Relaxed structures: amorphous Sb22Ge5Te73

A learned potential made each cell by melting and quenching, and DFT then relaxed it at 0 K.

A cell of the glass, with its volume free (5 Ge, 22 Sb and 73 Te atoms), relaxed in r2SCAN+rVV10:
100
Lattice="15.1906 0 0 0 15.1906 0 0 0 15.1906" pbc="T T T"
Te 0.146 14.942 0.112
Te 4.496 1.244 0.212
Sb 11.878 7.322 0.321
Ge 2.814 10.712 0.323
Te 12.839 3.343 0.583
Te 14.353 12.339 0.631
Te 3.499 8.204 0.838
Te 8.467 2.784 1.007
Sb 7.577 9.968 1.022
Te 14.101 8.951 1.075
Te 7.682 14.469 1.184
Te 10.046 11.325 1.527
Ge 5.422 13.13 1.582
Te 5.023 5.199 1.714
Te 1.587 3.265 1.991
Te 0.32 5.763 1.963
Te 11.577 15.076 1.956
Sb 14.13 1.401 2.263
Te 1.338 11.61 2.327
Sb 5.935 2.694 2.461
Te 8.102 7.602 2.479
Te 3.565 14.711 2.524
Sb 10.831 8.397 2.808
Te 5.961 11.048 3.096
Ge 1.687 7.989 3.224
Te 11.558 5.727 3.417
Te 9.77 2.262 3.794
Te 10.247 12.424 4.144
Te 7.89 4.253 4.513
Te 14.333 12.994 4.626
Te 7.166 14.881 4.723
Te 1.052 0.314 4.885
Te 13.737 3.579 4.875
Te 3.486 6.907 4.995
Te 12.385 10.787 5.053
Te 1.226 4.835 5.316
Te 14.702 8.105 5.316
Te 3.15 11.328 5.316
Sb 4.539 14.589 5.614
Te 6.956 8.123 5.699
Te 4.427 2.379 5.759
Te 12.238 15.023 6.029
Te 10.867 6.006 6.071
Sb 7.934 11.846 6.116
Ge 0.993 12.321 6.402
Te 10.546 2.021 6.632
Te 9.268 9.367 6.615
Sb 14.426 1.53 6.691
Sb 1.857 8.645 6.905
Te 6.669 3.858 7.103
Sb 13.493 5.938 7.164
Te 2.329 3.335 7.342
Sb 8.018 0.551 7.615
Te 1.496 14.48 7.777
Te 9.38 13.245 8.075
Te 5.575 8.28 8.193
Te 15.138 10.768 8.181
Te 5.289 11.494 8.215
Te 5.344 14.431 8.475
Te 12.557 8.179 8.733
Te 8.8 5.714 8.837
Te 1.413 6.708 9.055
Sb 12.788 13.158 9.382
Te 12.075 4.089 9.474
Te 4.994 4.118 9.738
Sb 7.831 8.646 9.918
Te 1.805 12.534 10.044
Te 14.686 3.403 10.123
Te 11.581 0.238 10.438
Te 8.363 1.638 10.45
Sb 14.868 8.453 10.425
Te 11.083 10.937 10.378
Te 6.627 11.275 10.755
Sb 5.198 1.566 10.972
Sb 11.302 6.445 10.971
Sb 7.683 4.348 11.073
Te 4.101 7.35 11.205
Te 2.252 1.436 11.302
Te 14.628 12.873 11.552
Te 3.477 9.988 11.759
Te 9.081 12.544 12.227
Te 3.041 14.137 12.25
Te 6.711 7.371 12.31
Te 13.801 6.757 12.432
Te 10.283 4.239 12.844
Sb 12.504 10.428 12.786
Sb 13.227 0.345 12.91
Te 14.165 3.142 12.934
Te 2.604 4.915 13.364
Te 1.239 10.331 13.436
Te 6.084 2.852 13.498
Te 7.723 14.618 13.619
Te 10.247 8.888 13.762
Te 11.543 12.835 13.894
Ge 5.166 5.353 14.199
Sb 1.806 2.379 14.376
Te 4.843 12.033 14.45
Sb 1.052 7.333 14.724
Sb 11.098 1.316 14.75
Te 8.975 5.405 15.082

A cell of the glass, with its volume free (5 Ge, 22 Sb and 73 Te atoms), relaxed in r2SCAN+rVV10:
100
Lattice="15.2392 0 0 0 15.2392 0 0 0 15.2392" pbc="T T T"
Te 3.574 2.495 0.451
Te 13.968 6.722 0.576
Te 15.199 15.13 0.583
Te 11.593 12.553 0.663
Te 13.359 2.218 0.759
Te 7.487 10.247 0.768
Sb 1.741 4.716 0.898
Sb 5.248 12.022 0.901
Te 7.087 5.521 1.02
Sb 9.597 14.422 1.257
Te 7.009 1.469 1.445
Sb 5.397 7.918 1.736
Te 10.828 8.579 2.01
Sb 13.562 10.544 2.339
Te 3.489 10.278 2.496
Sb 5.388 3.836 2.588
Te 3.363 6.113 2.916
Te 0.217 8.52 2.917
Te 8.827 11.847 2.895
Te 11.102 4.34 2.96
Te 6.198 13.447 3.124
Te 3.477 14.41 3.12
Sb 12.839 6.647 3.192
Sb 8.957 6.165 3.497
Te 15.067 12.87 3.457
Ge 8.935 2.161 3.584
Te 11.835 0.116 4.121
Te 0.071 5.07 4.079
Te 6.404 7.99 4.362
Sb 0.948 1.054 4.546
Te 11.792 10.627 4.649
Te 13.913 2.769 4.708
Sb 5.144 10.729 4.807
Te 7.481 4.08 4.915
Te 2.983 2.95 5.111
Te 9.792 13.703 5.209
Sb 1.402 10.873 5.284
Te 7.956 0.54 5.517
Te 3.245 13.103 5.58
Sb 13.514 13.577 5.734
Te 10.246 7.203 6.14
Te 8.658 9.783 6.506
Te 15.143 6.388 6.628
Te 13.374 9.407 6.575
Te 4.817 1.444 6.741
Te 3.458 9.279 6.673
Te 0.194 0.008 7.038
Te 7.003 12.286 6.976
Te 10.845 3.403 7.125
Te 15.078 11.351 7.65
Te 3.511 5.305 7.887
Sb 8.862 5.622 8.037
Te 0.73 4.22 8.098
Te 6.603 7.833 8.537
Ge 9.45 1.55 8.658
Te 10.202 10.623 8.715
Ge 4.385 3.018 8.808
Te 12.996 3.971 8.841
Te 11.63 15.111 8.778
Ge 4.861 10.618 8.877
Te 2.92 12.701 9.084
Te 6.47 0.263 9.269
Sb 8.334 12.92 9.386
Te 14.235 7.772 9.573
Te 2.499 1.681 10.1
Ge 4.127 14.818 10.113
Te 10.405 6.742 10.186
Te 6.412 3.769 10.327
Te 3.022 9.011 10.29
Sb 4.904 6.427 10.375
Sb 12.646 1.697 10.631
Sb 8.36 9.211 10.675
Te 10.063 2.738 11.08
Te 6.627 11.505 11.205
Te 14.39 10.068 11.28
Te 11.218 12.767 11.522
Te 0.11 14.62 11.464
Te 14.439 6.037 11.724
Te 1.828 5.056 11.836
Sb 2.065 12.525 12.106
Te 8.763 5.675 12.216
Te 6.728 7.575 12.71
Te 4.273 14.192 12.651
Te 8.495 0.376 12.832
Te 12.469 8.92 12.924
Te 3.889 9.756 12.861
Te 10.171 10.619 12.888
Te 5.025 3.072 13.187
Sb 1.388 0.901 13.563
Te 14.92 3.217 13.846
Sb 12.923 13.849 13.797
Sb 3.228 6.131 14.107
Te 14.482 11.348 14.221
Sb 7.712 2.82 14.294
Te 10.92 1.177 14.487
Te 11.942 5.308 14.485
Te 1.938 8.596 14.511
Te 7.861 13.423 14.475
Te 10.088 7.388 14.821
Te 1.616 12.65 15.097

A cell of the glass, with its volume free (5 Ge, 22 Sb and 73 Te atoms), relaxed in r2SCAN+rVV10:
100
Lattice="15.2654 0 0 0 15.2654 0 0 0 15.2654" pbc="T T T"
Sb 1.524 9.566 0.119
Te 8.902 5.369 0.275
Te 5.845 2.743 0.528
Te 6.221 14.063 0.505
Te 6.611 9.802 0.813
Te 13.183 2.508 0.888
Te 2.4 12.323 0.896
Te 4.907 6.125 0.961
Te 9.669 12.14 1.014
Te 12.674 6.914 1.196
Te 0.839 5.09 1.524
Te 2.092 1.381 1.913
Te 4.283 8.57 2.03
Te 13.119 11.924 2.038
Sb 0.144 14.484 1.951
Sb 7.286 0.892 2.15
Te 9.824 3.823 2.495
Ge 7.249 11.888 2.481
Sb 11.041 8.567 2.819
Te 13.05 0.644 2.945
Te 14.919 10.023 2.874
Te 8.413 7.493 2.998
Sb 12.552 4.765 3.052
Ge 2.048 11.462 3.441
Te 1.623 7.186 3.638
Te 4.967 0.701 3.834
Te 4.758 12 3.991
Sb 3.211 4.836 4.104
Te 0.862 3.065 4.27
Te 8.492 10.422 4.504
Te 1.076 13.669 4.484
Te 9.993 1.198 4.873
Te 12.01 7.022 5.057
Te 9.151 13.232 5.093
Te 6.753 3.793 5.34
Sb 9.315 5.744 5.313
Sb 5.706 9.692 5.339
Te 2.375 9.382 5.427
Te 11.889 12.679 5.42
Te 12.124 2.924 5.941
Te 6.315 14.822 5.943
Te 2.733 1.436 6.644
Te 14.938 4.505 6.564
Te 3.436 5.88 6.719
Sb 8.066 1.713 6.9
Te 8.16 7.715 7.05
Te 13.839 0.469 7.314
Ge 5.537 4.572 7.529
Te 0.226 9.151 7.481
Ge 0.505 2.313 7.715
Te 3.321 12.168 7.684
Te 15.159 13.18 7.736
Te 10.403 4.125 7.801
Te 5.857 11.02 7.875
Te 11.057 10.103 8.001
Sb 11.702 12.849 8.26
Te 9.02 13.964 8.336
Te 12.325 6.424 8.933
Te 7.251 6.012 9.011
Te 3.766 0.732 9.119
Te 4.231 8.436 9.365
Te 5.58 2.844 9.51
Sb 2.041 10.265 9.46
Te 13.606 8.833 9.769
Te 0.852 3.001 10.183
Sb 13.16 3.534 10.262
Te 2.416 6.422 10.251
Te 9.516 9.98 10.301
Te 14.775 12.376 10.4
Te 9.494 0.204 10.714
Sb 5.807 13.38 10.794
Sb 0.466 15.137 10.826
Te 12.881 0.578 10.877
Sb 9.817 7.151 10.931
Te 0.496 8.019 11.51
Te 10.292 3.898 11.709
Te 6.945 0.497 11.997
Te 6.392 5.191 12.341
Te 7.035 11.339 12.344
Te 3.443 13.65 12.343
Te 14.25 4.393 12.679
Te 11.855 7.679 12.857
Te 7.716 7.53 12.998
Te 11.645 12.895 12.967
Te 3.162 3.208 13.069
Te 3.384 9.424 13.153
Sb 3.681 6.102 13.538
Te 14.801 10.539 13.499
Te 0.394 15.066 13.664
Sb 12.711 0.212 13.758
Sb 8.184 3.095 13.828
Sb 11.655 5.02 13.943
Sb 8.676 13.763 14.05
Te 4.49 0.7 14.12
Sb 4.943 11.488 14.321
Te 0.831 6.677 14.495
Te 10.443 9.694 14.806
Ge 12.637 11.221 14.758
Sb 0.772 2.715 14.976
Te 9.822 0.886 15.196

A cell of the glass, with its volume free (5 Ge, 22 Sb and 73 Te atoms), relaxed in r2SCAN+rVV10:
100
Lattice="15.1986 0 0 0 15.1986 0 0 0 15.1986" pbc="T T T"
Te 5.488 7.011 0.099
Sb 2.391 5.513 0.344
Te 6.413 9.646 0.259
Te 10.18 11.024 0.315
Te 9.573 6.123 0.425
Te 12.598 9.522 0.501
Te 9.431 14.957 0.587
Sb 11.808 13.346 0.875
Te 0.326 7.973 0.982
Te 14.068 1.067 1.131
Te 0.457 12.199 1.252
Te 7.832 3.132 1.503
Sb 2.51 9.553 1.848
Sb 10.678 3.842 2.049
Te 1.599 1.102 2.105
Sb 5.546 12.715 2.106
Te 5.317 0.337 2.203
Te 13.363 5.251 2.216
Te 4.038 7.099 2.517
Te 1.608 3.821 2.648
Te 8.224 8.31 2.741
Sb 13.926 10.444 2.896
Ge 10.083 10.701 3.243
Sb 7.812 0.987 3.326
Te 12.122 12.655 3.636
Sb 7.277 5.11 3.899
Te 2.774 13.151 3.86
Te 11.15 1.26 3.972
Te 11.944 8.139 4.011
Te 8.057 12.297 3.989
Te 4.281 3.36 4.069
Sb 13.717 2.319 4.513
Te 1.574 9.072 4.516
Te 10.001 5.214 4.723
Te 6.873 9.609 4.844
Te 13.85 6.697 5.435
Te 6.789 2.702 5.496
Sb 3.186 11.046 5.703
Sb 2.688 1.598 5.874
Te 14.568 15.175 5.898
Te 4.405 14.393 5.996
Te 10.912 9.702 6.064
Ge 10.1 2.841 6.158
Te 6.588 6.927 6.253
Te 3.928 5.96 6.503
Te 9.096 14.177 6.451
Te 13.947 11.097 6.641
Te 1.162 4.254 6.782
Te 12.698 3.491 6.985
Te 1.24 11.96 7.674
Sb 13.628 8.535 7.83
Te 9.912 6.905 7.908
Te 7.349 12.652 7.952
Te 1.12 7.813 8.075
Sb 13.16 0.889 8.192
Te 4.003 2.52 8.188
Te 5.607 0.27 8.544
Te 9.565 0.898 8.506
Te 8.904 4.383 8.675
Te 4.375 10.55 8.898
Te 11.829 12.766 8.856
Sb 9.356 10.943 9.014
Te 3.896 6.432 9.31
Ge 1.465 4.062 9.439
Te 0.468 1.483 9.563
Sb 6.702 6.815 9.569
Te 14.26 5.631 9.849
Sb 1.672 9.806 10.199
Sb 3.765 13.805 10.163
Te 11.121 7.821 10.277
Te 6.561 9.659 10.329
Te 10.576 14.499 10.642
Ge 14.389 12.591 10.67
Te 13.976 9.765 10.781
Te 12.614 3.594 10.957
Sb 10.079 4.846 11.381
Te 6.618 2.134 11.463
Te 6.04 13.097 11.659
Te 9.596 11.509 11.761
Te 14.323 0.187 11.931
Te 3.175 0.833 11.98
Te 1.66 12.233 12.097
Sb 4.759 4.162 12.191
Te 2.396 7.679 12.195
Te 9.241 8.737 12.192
Te 6.825 6.112 12.367
Sb 14.881 7.037 12.398
Te 9.069 2.5 12.773
Te 12.978 12.889 13.003
Te 0.262 4.392 13.602
Sb 5.44 15.041 13.578
Te 11.662 6.406 13.784
Te 4.056 10.525 13.942
Sb 14.866 10.968 14.02
Te 0.824 0.705 14.082
Te 11.744 2.35 14.685
Te 4.471 3.538 14.937
Ge 13.172 4.551 14.928
Te 7.576 13.039 15.032
Te 3.672 13.071 15.016

A cell of the glass, with its volume free (5 Ge, 22 Sb and 73 Te atoms), relaxed in r2SCAN+rVV10:
100
Lattice="15.2257 0 0 0 15.2257 0 0 0 15.2257" pbc="T T T"
Te 10.643 9.018 0.237
Te 0.739 14.824 0.327
Te 9.777 13.283 0.557
Ge 10.143 1.266 0.742
Te 7.5 1.586 1.038
Te 10.993 3.981 1.076
Te 6.635 10.467 1.229
Te 14.959 9.37 1.348
Te 0.647 3.503 1.411
Te 13.687 13.168 1.483
Te 4.605 4.042 1.604
Sb 7.111 13.404 1.603
Te 7.635 6.405 1.775
Te 3.133 11.074 2.464
Sb 13.245 1.989 2.594
Te 2.824 2.206 2.587
Sb 8.832 8.927 2.599
Te 14.472 7.093 2.823
Ge 9.731 5.28 2.959
Te 1.67 5.767 3.133
Sb 11.082 13.397 3.13
Te 10.566 1.053 3.433
Te 4.094 13.425 3.452
Te 11.49 10.491 3.807
Te 11.062 7.3 3.998
Te 0.693 11.263 3.987
Te 14.928 0.124 4.142
Te 8.224 13.466 4.203
Te 5.492 5.479 4.314
Te 13.118 4.115 4.479
Te 2.887 7.908 4.907
Te 8.781 3.941 5.046
Te 7.352 8.982 5.421
Sb 0.235 8.877 5.535
Te 5.657 12.497 5.622
Te 6.501 1.165 5.769
Sb 0.274 3.321 5.791
Te 13.306 11.332 5.772
Te 3.832 4.158 6.174
Sb 9.312 10.884 6.272
Te 11.359 14.282 6.454
Ge 13.85 14.99 6.491
Sb 11.022 2.888 6.586
Sb 9.379 6.777 6.606
Te 2.586 0.026 6.832
Te 0.066 5.76 7.257
Te 3.68 10.949 7.333
Sb 2.788 6.538 7.543
Sb 6.42 3.331 7.587
Sb 5.222 14.73 7.694
Te 10.859 9.01 7.84
Te 15.038 13.042 7.815
Te 11.632 5.346 7.934
Te 14.192 1.924 7.956
Te 5.653 8.58 8.061
Te 1.169 9.429 8.238
Te 7.441 11.55 8.474
Sb 2.507 2.17 8.804
Te 9.085 2.216 8.813
Te 7.562 6.466 9.03
Sb 12.441 12.416 8.954
Te 8.379 14.125 9.036
Te 5.202 1.852 9.731
Te 14.205 8.358 9.718
Te 3.516 12.398 9.766
Sb 9.004 8.865 10.32
Sb 9.858 4.51 10.388
Te 14.089 4.468 10.522
Te 2.734 4.973 10.459
Te 12.376 14.8 10.499
Te 3.943 8.466 10.602
Te 13.754 10.734 11.022
Te 1.422 0.966 11.144
Ge 5.088 6.05 11.255
Sb 5.381 10.921 11.416
Te 11.035 7.288 11.593
Ge 8.763 13.637 11.598
Te 10.293 11.492 11.661
Te 12.04 3.094 11.769
Te 3.646 14.838 12.104
Sb 14.308 14.068 12.429
Sb 1.246 8.146 12.505
Te 7.801 4.224 12.589
Te 9.784 0.582 12.673
Te 0.522 4.979 12.732
Te 7.39 8.36 12.941
Te 1.427 11.014 12.895
Te 6.666 13.237 13.124
Sb 7.163 1.528 13.45
Te 3.982 10.967 13.905
Te 3.976 3.358 14.029
Te 4.723 6.18 13.983
Sb 9.465 6.638 13.975
Te 13.901 8.44 14.008
Te 14.163 1.134 14.081
Sb 8.608 10.773 14.212
Te 12.799 12.298 14.234
Te 13.526 5.739 14.423
Te 3.471 0.426 14.806
Te 2.42 7.409 15.001

A cell of the glass, with its volume free (5 Ge, 22 Sb and 73 Te atoms), relaxed in r2SCAN+rVV10:
100
Lattice="15.3137 0 0 0 15.3137 0 0 0 15.3137" pbc="T T T"
Sb 9.698 14.957 0.036
Te 5.527 1.025 0.07
Sb 14.521 9.345 0.181
Te 13.287 11.844 0.241
Te 12.059 4.535 0.399
Sb 6.477 8.887 0.352
Sb 1.447 3.31 0.703
Te 7.921 6.182 0.918
Sb 3.348 11.757 0.909
Te 13.789 0.804 1.081
Te 2.683 0.698 1.433
Sb 10.617 10.88 1.361
Te 0.251 6.106 1.511
Te 4.076 8.801 1.776
Te 7.771 13.912 1.839
Sb 9.748 3.611 2.005
Te 11.673 8.335 2.094
Te 11.494 1.123 2.698
Te 0.568 9.034 2.651
Te 7.855 10.172 2.678
Te 3.317 3.678 2.912
Te 1.144 11.781 3.151
Te 4.528 13.285 3.158
Te 7.026 2.608 3.395
Sb 9.009 7.665 3.443
Te 14.151 4.928 3.518
Te 0.196 15.239 3.574
Sb 8.684 0.262 3.967
Te 12.59 11.983 4.071
Te 10.528 5.004 4.361
Te 6.289 6.555 4.435
Sb 1.125 2.668 4.636
Sb 3.576 11.059 4.599
Te 9.883 12.682 4.812
Te 2.584 6.838 5.136
Sb 13.303 15.205 5.354
Sb 7.966 4.249 5.563
Te 6.94 14.264 5.785
Te 0.47 5.325 5.939
Te 10.027 9.051 6.036
Te 12.648 8.129 6.091
Te 1.018 9.056 6.075
Te 6.656 10.255 6.192
Te 3.069 1.449 6.373
Te 13.489 10.771 6.454
Te 13.946 2.452 6.558
Ge 6.585 7.7 6.784
Te 9.869 2.155 6.893
Te 3.54 12.668 7.024
Te 15.035 13.752 7.163
Te 10.671 13.159 7.439
Te 8.924 6.88 7.691
Te 5.315 3.551 7.773
Sb 8.469 15.022 8.08
Sb 0.808 1.409 8.272
Ge 5.304 11.123 8.27
Te 4.801 6.904 8.462
Te 1.463 9.224 8.834
Te 5.777 1.06 9.019
Ge 9.57 3.438 9.198
Te 1.228 4.104 9.169
Te 11.8 4.854 9.269
Te 7.276 4.933 9.448
Sb 1.572 12.092 9.408
Sb 13.158 13.726 9.39
Te 8.857 10.957 9.575
Te 6.791 12.887 9.591
Te 13.5 1.111 10.235
Te 11.286 9.022 10.227
Sb 4.641 9.356 10.295
Te 2.395 0.344 10.936
Te 9.701 1.364 10.875
Te 14.702 7.941 10.973
Ge 11.185 6.542 11.172
Ge 2.079 2.93 11.343
Te 7.252 9.508 11.382
Te 3.485 11.928 11.409
Te 14.691 12.382 11.388
Te 6.985 1.75 11.488
Te 1.722 6.625 11.692
Te 4.257 4.021 12.213
Te 11.395 13.035 12.204
Sb 15.159 0.261 12.433
Te 9.048 5.844 12.453
Sb 12.088 10.309 12.778
Te 13.109 6.631 12.947
Te 0.112 3.081 13.038
Te 8.8 13.475 13.061
Te 5.091 7.745 13.215
Te 10.96 3.282 13.417
Te 5.065 14.394 13.537
Te 12.395 0.84 13.864
Te 1.421 10.344 13.986
Te 9.567 9.908 14.128
Sb 2.533 7.651 14.345
Te 8.183 2.039 14.64
Te 5.851 11.929 14.632
Sb 10.408 7.067 14.915
Te 3.807 4.514 14.964
Te 1.753 14.05 15.046
